Computed properties of Rb2Au2Zr2PN3 (Fmm2)

This crystal was derived from RbCuTiN2 (P-4m2; itself a randomly generated crystal) by replacing 25% of the N by P in an ordered pattern, then replacing Cu by Au, then replacing Ti by Zr.

How was it computed?
Structure relaxed by PBEsol in the program VASP. Also run on that structure: rSCAN (VASP). Relaxed separately: the machine-learned potential PET-OMAD-S.

Computing times, on virtual CPUs of a shared server
Method | k-points | One run
PBEsol (VASP) | 5×5×5 | 5.4 min on 1 CPU
rSCAN (VASP) | 5×5×5 | 5.5 min on 2 CPUs
PET-OMAD-S | n/a | under 1 s on 1 CPU
One run is the wall time to compute the 10-atom cell from scratch, at fixed geometry with those k-points, plus any analysis of its bands, orbitals and charges, which differs between methods.

A machine-learned potential finds that this structure, once disturbed, distorts and gains at least 44 meV per atom. The formation energy's elemental references include orthorhombic P.

Where are the atoms?
The crystal is orthorhombic (Fmm2). Its primitive cell in extended XYZ format, in Å:
10
Lattice="-3.5318 4.3148 0 -3.5318 -4.3148 0 3.5318 0 8.1848" pbc="T T T"
P -5.298 0 2.009
N -1.766 0 4.471
N 0 2.157 5.735
N 0 -2.157 5.735
Zr -1.766 -2.046 4.723
Zr -1.766 2.046 4.723
Au -0.031 0 3.317
Au -3.501 0 3.317
Rb -3.576 0 7.54
Rb 0.044 0 7.54

What does the calculation predict?
Method | Band gap (eV) | Formation energy (eV/atom) | Volume per atom (Å³) | Harmonic-mean hole mass (m_e)
PBEsol | 0.56 | −0.550 | 24.95 | 0.30
PET-OMAD-S | n/a | −0.536 | 24.94 | n/a
rSCAN | 0.74 | n/a | n/a | n/a

In PBEsol the gap is direct; the valence edge is mainly P p and Au d; the conduction edge is mainly Zr d and Au p.

What is known of its stability?
At 0 K, PET-OMAD-S finds it unstable, with imaginary vibration at the zone centre (down to 73i cm⁻¹).